Relaxed structures from a DFT study of the aqueous equilibrium C2H6O7P2²⁻ ⇌ C2H5O7P2³⁻ + H⁺; ligand, in any protonation state: 1-hydroxyethane-1,1-diphosphonate

They can include metastable forms and fragments. Learned potentials proposed many of the starting structures.

A dissolved species (2 C, 5 H, 7 O and 2 P atoms, charge -3, singlet), relaxed in B3LYP-D4 in a continuum of water:
16
pbc="F F F"
O -1.214 -1.422 -2.118
P -0.144 -0.468 -1.646
O -0.503 0.988 -2.246
O 1.286 -0.827 -1.971
C -0.272 -0.196 0.175
C 0.136 -1.461 0.937
O -1.663 0.105 0.455
P 0.71 1.302 0.754
O -0.054 1.719 2.016
O 0.582 2.354 -0.372
O 2.151 0.881 1.002
H 0.065 -1.289 2.023
H -0.532 -2.297 0.677
H 1.168 -1.756 0.704
H -0.077 1.679 -1.627
H -1.639 0.688 1.239

A dissolved species (2 C, 5 H, 7 O and 2 P atoms, charge -3, singlet), relaxed in B3LYP-D4 in a continuum of water:
16
pbc="F F F"
O -0.289 2.708 0.116
P -0.981 1.376 -0.154
O -1.169 1.112 -1.665
O -2.265 1.185 0.655
C 0.145 0 0.467
C 1.621 0.336 0.284
O -0.099 -0.15 1.887
P -0.255 -1.626 -0.344
O -0.202 -1.248 -1.916
O -1.655 -2.035 0.049
O 0.834 -2.641 -0.092
H 1.864 1.278 0.797
H 2.257 -0.462 0.695
H 1.866 0.453 -0.782
H -1.046 0.039 2.016
H -0.626 -0.324 -2.011

A dissolved species (2 C, 5 H, 7 O and 2 P atoms, charge -3, singlet), relaxed in B3LYP-D4 in a continuum of water:
16
pbc="F F F"
O 1.152 -2.095 -0.903
P 0.025 -1.126 -1.143
O -1.368 -1.662 -1.329
O 0.339 -0.319 -2.541
C 0.067 0.233 0.112
C -1.071 1.219 -0.14
O 1.324 0.933 -0.079
P 0.08 -0.425 1.876
O -0.818 -1.659 1.916
O -0.418 0.708 2.777
O 1.571 -0.731 2.094
H -1.065 1.578 -1.181
H -0.97 2.087 0.527
H -2.045 0.747 0.054
H 1.251 0.015 -2.574
H 1.946 0.496 0.536

A dissolved species with 12 outer waters (2 C, 29 H, 19 O and 2 P atoms, charge -3, singlet), relaxed in B3LYP-D4 in a continuum of water:
52
pbc="F F F"
O -0.815 -1.136 -2.842
P -0.183 -0.162 -1.878
O -0.894 1.271 -2.092
O 1.313 -0.009 -1.997
C -0.655 -0.577 -0.142
C -0.197 -1.98 0.256
O -2.1 -0.514 -0.099
P -0.053 0.724 1.062
O -1.119 0.677 2.163
O -0.078 2.068 0.306
O 1.342 0.344 1.556
H -0.492 -2.186 1.297
H -0.674 -2.729 -0.394
H 0.889 -2.089 0.178
H -0.691 1.827 -1.285
H -2.329 -0.219 0.804
O 2.115 2.602 -1.282
H 1.339 2.577 -0.675
H 2.044 1.711 -1.687
O 1.72 0.77 4.253
H 1.072 1.502 4.344
H 1.662 0.565 3.288
O 2.805 -3.469 -1.102
H 3.646 -3.693 -1.527
H 2.949 -2.57 -0.712
O -3.632 1.296 -2.907
H -3.687 0.365 -3.211
H -2.71 1.364 -2.586
O -0.444 2.622 4.019
H -0.787 1.914 3.421
H -0.152 3.31 3.381
O 3.109 -0.888 -0.211
H 2.533 -0.568 -0.949
H 2.591 -0.57 0.563
O -3.754 -2.571 -1.011
H -3.752 -2.322 -1.958
H -3.144 -1.909 -0.616
O -0.604 -1.01 4.253
H -0.874 -0.473 3.468
H 0.246 -0.591 4.49
O -3.362 -1.437 -3.559
H -3.404 -1.812 -4.45
H -2.393 -1.341 -3.347
O 3.356 2.228 1.268
H 2.653 1.567 1.463
H 3.156 2.457 0.337
O 0.318 4.259 1.845
H -0.38 4.895 1.627
H 0.157 3.484 1.243
O 0.724 -3.49 -3.043
H 1.426 -3.418 -2.361
H 0.195 -2.667 -2.961

A dissolved species with 12 outer waters (2 C, 29 H, 19 O and 2 P atoms, charge -3, singlet), relaxed in B3LYP-D4 in a continuum of water:
52
pbc="F F F"
O -0.843 -2.904 -1.912
P -0.267 -1.53 -1.648
O -1.278 -0.465 -2.299
O 1.14 -1.308 -2.144
C -0.351 -1.162 0.161
C 0.684 -1.997 0.923
O -1.685 -1.537 0.562
P -0.166 0.658 0.551
O -0.975 0.825 1.846
O -0.8 1.437 -0.618
O 1.313 0.988 0.735
H 0.605 -1.799 2.002
H 0.501 -3.069 0.754
H 1.706 -1.76 0.601
H -1.214 0.398 -1.774
H -1.893 -1.015 1.358
O -0.115 0.059 4.273
H -0.457 0.336 3.38
H -0.373 0.776 4.871
O 1.837 3.577 1.373
H 1.695 2.629 1.115
H 2.575 3.555 2
O 0.935 2.609 -2.401
H 1.725 2.058 -2.201
H 0.281 2.275 -1.74
O 2.474 0.422 3.168
H 2.111 0.607 2.27
H 1.661 0.273 3.697
O -3.497 -3.452 -1.797
H -3.73 -3.718 -2.698
H -2.532 -3.23 -1.845
O 2.833 -3.488 -1.882
H 2.159 -4.167 -1.667
H 2.29 -2.673 -1.983
O -0.698 3.523 2.588
H -0.838 2.561 2.441
H 0.216 3.664 2.252
O 0.574 -5.129 -1.325
H 0.5 -5.26 -0.368
H 0.024 -4.323 -1.511
O -2.117 3.742 0.119
H -1.677 3.868 0.987
H -1.663 2.937 -0.23
O 2.834 0.736 -1.506
H 2.405 0.882 -0.628
H 2.297 -0.019 -1.846
O -0.179 1.136 -4.501
H 0.249 1.715 -3.827
H -0.596 0.447 -3.953
O -3.593 1.628 1.551
H -2.692 1.253 1.693
H -3.393 2.43 1.031

A dissolved species with 12 outer waters (2 C, 29 H, 19 O and 2 P atoms, charge -3, singlet), relaxed in B3LYP-D4 in a continuum of water:
52
pbc="F F F"
O -1.745 -2.497 -1.295
P -1.056 -1.163 -1.146
O -1.921 -0.076 -1.943
O 0.385 -1.128 -1.619
C -1.109 -0.563 0.599
C -0.272 -1.462 1.512
O -2.5 -0.612 0.995
P -0.611 1.243 0.745
O -1.346 1.685 2.018
O -1.147 1.946 -0.508
O 0.908 1.347 0.887
H -0.316 -1.092 2.547
H -0.667 -2.488 1.495
H 0.778 -1.485 1.2
H -1.715 0.833 -1.553
H -2.605 0.043 1.71
O 3.918 0.722 -2.417
H 4.537 0.05 -2.74
H 3.525 0.333 -1.591
O 0.379 2.964 -2.52
H 0.725 2.146 -2.952
H -0.19 2.618 -1.788
O -3.43 -3.264 0.77
H -2.855 -3.182 -0.024
H -3.301 -2.375 1.157
O 1.36 0.576 -3.559
H 0.951 -0.03 -2.897
H 2.299 0.631 -3.272
O -3.907 -2.871 -2.915
H -4.667 -2.585 -2.387
H -3.126 -2.706 -2.331
O 1.676 -3.041 -3.073
H 2.032 -2.538 -3.82
H 1.174 -2.371 -2.548
O 2.244 3.367 -0.439
H 1.804 2.675 0.108
H 1.703 3.35 -1.259
O 2.018 0.924 3.33
H 1.638 1.118 2.435
H 1.215 0.856 3.89
O -0.569 0.912 4.467
H -0.724 1.67 5.05
H -0.88 1.21 3.567
O -3.796 2.796 1.886
H -2.89 2.392 1.937
H -4.079 2.88 2.808
O 2.625 -0.354 -0.282
H 2.082 0.349 0.162
H 1.913 -0.83 -0.771
O 3.419 -1.271 2.275
H 3.185 -1.087 1.339
H 2.934 -0.568 2.763

A dissolved species with 12 outer waters (2 C, 29 H, 19 O and 2 P atoms, charge -3, singlet), relaxed in B3LYP-D4 in a continuum of water:
52
pbc="F F F"
O 0.922 -1.564 -1.788
P -0.191 -0.542 -1.858
O -1.597 -1.052 -2.014
O 0.079 0.377 -3.177
C -0.066 0.692 -0.482
C -1.222 1.683 -0.607
O 1.169 1.413 -0.705
P 0.03 -0.064 1.243
O -0.654 -1.427 1.245
O -0.678 0.919 2.187
O 1.536 -0.146 1.515
H -1.243 2.131 -1.61
H -1.107 2.485 0.134
H -2.182 1.184 -0.429
H 1.001 0.673 -3.259
H 1.847 0.983 -0.149
O -3.436 0.665 2.058
H -3.5 -0.053 1.394
H -2.462 0.802 2.137
O 1.352 4.008 0.415
H 1.111 3.78 1.344
H 1.265 3.149 -0.05
O -3.744 0.362 -2.893
H -2.969 -0.164 -2.569
H -4.277 -0.268 -3.4
O -3.145 -1.575 0.288
H -2.267 -1.588 0.753
H -2.848 -1.369 -0.621
O -0.761 0.217 4.81
H -0.73 0.446 3.847
H -1.319 -0.573 4.852
O 0.689 3.12 2.984
H 0.121 2.363 2.686
H 1.546 2.672 3.162
O 2.616 -4.467 1.365
H 2.347 -5.315 1.748
H 1.811 -4.142 0.885
O -1.993 1.898 -4.453
H -2.718 1.432 -3.981
H -1.196 1.471 -4.083
O 3.241 -1.351 -0.246
H 2.529 -1.462 -0.909
H 2.731 -0.962 0.502
O 2.932 1.442 3.144
H 3.671 1.775 2.613
H 2.425 0.841 2.529
O 0.403 -3.567 0.045
H 0.677 -3.049 -0.743
H -0.003 -2.843 0.592
O 2.678 -1.896 -3.867
H 2.035 -1.772 -3.128
H 3.546 -1.774 -3.454

A dissolved species with 12 outer waters (2 C, 29 H, 19 O and 2 P atoms, charge -3, singlet), relaxed in B3LYP-D4 in a continuum of water:
52
pbc="F F F"
O 0.494 -0.731 -1.574
P -0.578 0.336 -1.464
O -1.998 -0.098 -1.716
O -0.256 1.467 -2.574
C -0.452 1.269 0.137
C -1.629 2.242 0.227
O 0.77 2.042 0.097
P -0.319 0.187 1.68
O -0.88 -1.207 1.387
O -1.089 0.895 2.79
O 1.198 0.167 1.93
H -1.69 2.863 -0.679
H -1.494 2.902 1.095
H -2.577 1.702 0.344
H 0.703 1.739 -2.595
H 1.406 1.553 0.66
O 0.076 3.072 3.934
H 1.017 2.823 3.824
H -0.395 2.308 3.514
O -1.294 -2.99 3.367
H -1.103 -2.348 2.632
H -0.425 -3.318 3.64
O 2.323 2.257 -2.221
H 2.784 1.4 -2.061
H 1.923 2.445 -1.347
O 3.04 -1.518 0.927
H 2.404 -0.863 1.319
H 2.424 -2.207 0.601
O -2.031 -0.657 4.829
H -1.7 -0.058 4.113
H -1.823 -1.546 4.473
O 0.72 -2.961 0.024
H 0.153 -2.468 0.664
H 0.702 -2.322 -0.72
O -1.335 0.846 -5.164
H -0.929 1.154 -4.329
H -1.719 -0.021 -4.907
O 0.439 -2.387 -3.752
H 0.504 -1.769 -2.982
H 0.956 -1.964 -4.453
O -2.251 -1.588 -4.025
H -2.257 -1.092 -3.171
H -1.355 -1.993 -4.03
O 3.161 -0.357 -1.667
H 2.184 -0.502 -1.719
H 3.352 -0.667 -0.755
O -3.388 -1.342 0.325
H -2.557 -1.357 0.855
H -3.06 -0.901 -0.49
O 2.612 1.905 3.399
H 2.097 1.254 2.849
H 3.142 2.405 2.76

A dissolved species with 12 outer waters (2 C, 29 H, 19 O and 2 P atoms, charge -3, singlet), relaxed in B3LYP-D4 in a continuum of water:
52
pbc="F F F"
O 0.787 -1.759 -1.87
P -0.274 -0.689 -2.023
O -1.717 -1.109 -1.969
O -0.092 -0.019 -3.492
C 0.051 0.725 -0.879
C -0.937 1.857 -1.162
O 1.381 1.198 -1.196
P 0.032 0.22 0.942
O -0.55 -1.179 1.082
O -0.815 1.262 1.688
O 1.518 0.288 1.325
H -0.871 2.168 -2.215
H -0.706 2.721 -0.527
H -1.966 1.544 -0.955
H 0.833 0.168 -3.723
H 1.957 0.883 -0.471
O -3.009 -2 1.704
H -2.081 -1.672 1.56
H -3.163 -2.514 0.883
O -0.012 -3.632 0.097
H 0.338 -3.277 -0.745
H -0.167 -2.784 0.585
O -0.622 1.133 4.391
H -0.756 1.17 3.407
H -1.088 1.91 4.734
O 1.868 3.888 -0.354
H 1.406 3.84 0.516
H 1.697 3.006 -0.745
O 4.57 -0.664 -1.923
H 4.055 -0.962 -1.138
H 4.031 -1.011 -2.667
O 2.081 1.689 3.595
H 1.947 1.168 2.761
H 1.244 1.528 4.078
O 2.859 -1.701 0.019
H 2.15 -1.804 -0.656
H 2.475 -1.008 0.61
O 0.524 3.607 2.082
H 1.198 3.207 2.668
H -0.046 2.823 1.872
O -2.699 -3.388 -0.794
H -2.427 -2.566 -1.267
H -1.836 -3.703 -0.446
O -3.521 0.745 1.466
H -2.567 0.999 1.523
H -3.499 -0.226 1.618
O 2.742 -1.765 -3.775
H 2.015 -1.834 -3.106
H 2.95 -2.68 -4.018
O -4.106 0.097 -1.241
H -3.929 0.401 -0.324
H -3.251 -0.298 -1.524
